Relaxed surfaces of NiPt (I41/amd)

Miller indices refer to the conventional cell with roughly a = 3.7 Å, c = 7.7 Å. A slab's termination, or an adsorbate's site, needn't be the most stable one. Unless it was free, the lattice is the bulk crystal's, which may come from another functional.

A (112) slab (8 Ni and 8 Pt atoms, net moment 9.4 μB), relaxed in RPBE:
16
Lattice="4.697 0 0 0 5.3358 0 0 0 20.8073" pbc="T T F"
Pt 4.656 2.661 7.11
Pt 2.308 4.009 7.11
Ni 2.352 1.345 7.168
Ni 0.004 5.325 7.168
Pt 3.179 0 9.306
Pt 0.831 1.334 9.306
Ni 3.187 2.669 9.327
Ni 0.838 4.001 9.327
Ni 1.661 0.001 11.48
Ni 4.01 1.333 11.48
Pt 1.669 2.667 11.501
Pt 4.017 4.002 11.501
Ni 0.147 2.657 13.64
Ni 2.496 4.013 13.64
Pt 2.54 1.341 13.697
Pt 0.192 5.329 13.697

A (112) slab with O added as an adsorbate (16 Ni, 1 O and 16 Pt atoms, net moment 17.9 μB), relaxed in RPBE with the first 16 atoms held:
33
Lattice="4.697 5.3358 0 -4.697 5.3358 0 0 0 20.8073" pbc="T T F"
Pt -0.041 2.661 5.86
Pt -2.389 4.009 5.86
Pt 2.308 4.009 5.86
Ni 0.004 5.325 5.918
Ni -2.345 6.681 5.918
Ni 2.352 6.681 5.918
Pt -0.041 7.997 5.86
Ni 0.004 10.661 5.918
Pt 0.831 1.334 8.056
Ni -1.51 2.669 8.077
Ni 0.838 4.001 8.077
Pt -1.518 5.335 8.056
Pt 3.179 5.335 8.056
Pt 0.831 6.67 8.056
Ni -1.51 8.005 8.077
Ni 0.838 9.336 8.077
Ni -0.695 1.329 10.235
Pt -0.685 4.003 10.243
Ni -3.027 5.326 10.243
Ni -0.697 6.672 10.218
Pt -0.681 9.335 10.236
Pt 1.65 2.668 10.264
Ni 1.685 5.355 10.252
Pt 1.675 7.999 10.265
Ni 2.486 4.018 12.375
Pt -4.478 5.276 12.432
Pt 0.195 5.392 12.409
Pt -2.176 6.683 12.442
Ni 0.084 8.004 12.377
Ni 0.182 2.691 12.46
Ni -2.172 4.048 12.521
Pt 2.509 6.611 12.546
O -1.289 2.786 13.571
